Relaxed surfaces of SnTi3O8 (Pm)

Miller indices refer to the conventional cell with roughly a = 5.0 Å, b = 3.0 Å, c = 9.6 Å, beta = 90.3°. A slab's termination, or an adsorbate's site, needn't be the most stable one. Unless it was free, the lattice is the bulk crystal's, which may come from another functional.

A (100) slab (24 O, 3 Sn and 9 Ti atoms), relaxed in r2SCAN with the first 14 atoms held:
36
Lattice="3.0169 0 0 0 9.6259 0 0 0 28.9888" pbc="T T F"
O 0 4.612 11.816
O 0 9.346 12.261
O 1.508 2.377 12.599
Ti 1.508 8.348 12.912
Sn 0 1.428 13.627
O 0 7.466 13.948
O 1.508 0.287 14.317
O 1.508 5.294 14.765
O 0 2.814 15.107
Ti 0 6.304 15.415
Ti 1.508 3.737 16.044
O 1.508 7.212 16.417
O 0 4.723 16.728
O 0 9.456 17.172
O 0 8.581 6.954
O 1.508 2.668 7.405
Ti 1.508 8.364 8.005
Sn 0 1.869 8.351
O 1.508 0.414 8.782
O 0 7.439 9.089
O 1.508 5.197 9.845
O 0 2.726 10.158
Ti 0 6.223 10.493
Ti 1.508 3.642 11.164
O 1.508 7.103 11.492
O 1.508 2.494 17.501
Ti 1.508 8.435 17.869
Sn 0 1.505 18.517
O 0 7.615 18.87
O 1.508 0.393 19.242
O 1.508 5.396 19.511
O 0 2.885 20.01
Ti 0 6.617 20.514
Ti 1.508 4.059 20.607
O 1.508 7.303 21.267
O 0 4.844 21.551

A (100) slab (24 O, 3 Sn and 9 Ti atoms), relaxed in r2SCAN with the first 14 atoms held:
36
Lattice="3.0169 0 0 0 9.6259 0 0 0 28.986" pbc="T T F"
O 1.508 0.176 11.814
O 1.508 5.184 12.261
O 0 2.704 12.604
Ti 0 6.194 12.911
Ti 1.508 3.626 13.541
O 1.508 7.101 13.913
O 0 4.612 14.224
O 0 9.346 14.669
O 1.508 2.377 15.006
Ti 1.508 8.348 15.319
Sn 0 1.428 16.034
O 0 7.466 16.356
O 1.508 0.287 16.725
O 1.508 5.294 17.172
O 1.508 5.054 7.446
O 0 2.589 7.678
Ti 1.508 3.268 8.436
Ti 0 5.829 8.414
O 1.508 6.995 9.017
O 0 4.461 9.47
O 0 9.242 9.753
O 1.508 2.211 10.045
Ti 1.508 8.274 10.447
Sn 0 1.336 11.123
O 0 7.357 11.421
O 0 2.799 17.529
Ti 0 6.371 17.899
Ti 1.508 3.819 18.388
O 1.508 7.173 18.836
O 0 4.755 19.125
O 0 9.444 19.487
O 1.508 2.645 20.012
Ti 1.508 8.314 20.43
Sn 0 1.411 20.636
O 0 7.631 21.227
O 1.508 0.546 21.658

A (001) slab (16 O, 2 Sn and 6 Ti atoms), relaxed in r2SCAN with the first 13 atoms held:
24
Lattice="3.0169 0 0 0 4.9124 0 0 0 33.331" pbc="T T F"
O 1.508 1.039 11.73
O 0 3.883 12.251
Ti 1.508 4.511 13.263
O 0 0.615 14.168
O 1.508 3.077 14.478
Ti 0 2.055 15.362
O 1.508 1.382 16.358
O 0 3.332 16.973
Ti 1.508 2.626 17.944
O 0 1.669 18.845
O 1.508 4.064 19.225
Sn 0 0.157 20.197
O 1.508 0.822 21.354
O 0 3.377 7.372
Ti 1.508 2.9 8.328
O 0 1.748 9.135
O 1.508 4.198 9.65
Sn 0 0.374 10.583
O 0 3.635 21.854
Ti 1.508 4.214 22.878
O 0 0.347 23.8
O 1.508 2.876 24.115
Ti 0 1.705 24.999
O 1.508 1.326 25.989

A (10-1) slab (24 O, 3 Sn and 9 Ti atoms), relaxed in r2SCAN with the first 12 atoms held:
36
Lattice="3.0169 0 0 0 10.7081 0 0 0 26.7102" pbc="T T F"
O 0 1.566 11.765
O 0 8.675 12.231
Ti 1.508 7.49 12.352
O 1.508 3.927 12.598
O 0 6.231 12.868
Ti 1.508 1.955 13.02
Ti 0 4.526 13.639
O 1.508 0.173 13.75
O 0 2.518 14.08
Sn 0 9.567 14.228
O 1.508 8.236 14.318
O 1.508 4.873 14.945
O 0 3.693 7.264
O 0 10.691 7.968
O 1.508 6.004 8.141
Ti 1.508 4.052 8.235
O 0 8.31 8.513
Ti 1.508 9.516 8.469
O 1.508 2.299 9.236
Ti 0 6.365 9.341
O 0 4.607 9.645
Sn 0 1.129 9.803
O 1.508 10.397 10.094
O 1.508 6.971 10.537
O 0 10.133 16.169
O 0 6.603 16.518
Ti 1.508 5.299 16.77
O 1.508 1.854 16.935
Ti 1.508 0.112 17.324
O 0 4.213 17.298
Ti 0 2.478 18.326
Sn 0 7.587 18.288
O 1.508 8.914 18.31
O 0 0.517 18.494
O 1.508 6.296 18.709
O 1.508 2.843 19.293

A (101) slab (24 O, 3 Sn and 9 Ti atoms), relaxed in r2SCAN with the first 12 atoms held:
36
Lattice="3.0169 0 0 0 10.905 0 0 0 26.6184" pbc="T T F"
O 1.508 4.027 11.685
O 1.508 7.607 12.305
Ti 0 8.801 12.431
O 0 1.502 12.58
O 1.508 10.063 12.917
Sn 0 3.642 13.03
Ti 1.508 0.904 13.61
O 0 5.547 13.728
Ti 1.508 6.792 14.149
O 1.508 2.934 14.161
O 0 7.98 14.315
O 0 0.583 14.933
O 1.508 1.862 7.165
O 1.508 5.392 8.131
O 0 10.083 8.182
Sn 0 1.368 8.295
Ti 0 6.58 8.62
O 1.508 7.805 8.656
Ti 1.508 9.733 9.326
O 0 3.272 9.394
O 1.508 0.712 9.625
Ti 1.508 4.335 9.815
O 0 5.733 10.179
O 0 9.263 10.593
O 1.508 6.352 15.996
O 1.508 9.817 16.463
Ti 0 0.351 16.796
O 0 3.798 16.909
O 1.508 1.376 17.233
Sn 0 5.772 17.306
O 0 7.743 18.006
Ti 1.508 9.013 18.032
Ti 1.508 3.237 18.246
O 0 10.165 18.514
O 1.508 5.241 18.563
O 0 2.785 19.206
